Relaxed structures from a DFT study of gaseous ZrCl2(OMe); name: dichloro(methoxo)zirconium

They can include metastable forms and fragments. An ion may have rearranged or come apart. Learned potentials proposed many of the starting structures.

The neutral form of ZrCl2(OMe) (1 C, 2 Cl, 3 H, 1 O and 1 Zr atoms, doublet), relaxed in ωB97X-D3(BJ):
8
pbc="F F F"
Zr -1.706 0.301 0.18
Cl -3.128 -1.527 0.628
Cl -2.472 2.522 -0.023
C 1.52 -0.27 -0.162
O 0.141 -0.026 -0.022
H 2.086 0.604 0.172
H 1.753 -0.468 -1.211
H 1.807 -1.136 0.439

The cation of ZrCl2(OMe) (1 C, 2 Cl, 3 H, 1 O and 1 Zr atoms, charge +1, singlet), relaxed in ωB97X-D3(BJ):
8
pbc="F F F"
Zr -1.561 0.708 0.639
Cl -3.087 -0.93 0.231
Cl -1.876 2.521 -0.7
C 1.378 -0.493 -0.062
O 0.125 0.055 0.388
H 2.102 -0.372 0.742
H 1.691 0.058 -0.948
H 1.226 -1.547 -0.29

The anion of ZrCl2(OMe) (1 C, 2 Cl, 3 H, 1 O and 1 Zr atoms, charge -1, singlet), relaxed in ωB97X-D3(BJ):
8
pbc="F F F"
Zr -1.743 0.235 -0.172
Cl -3.143 -1.706 0.141
Cl -2.505 2.46 -0.715
C 1.52 -0.203 0.153
O 0.155 -0.018 0.018
H 2 0.701 0.553
H 1.98 -0.434 -0.818
H 1.737 -1.034 0.839
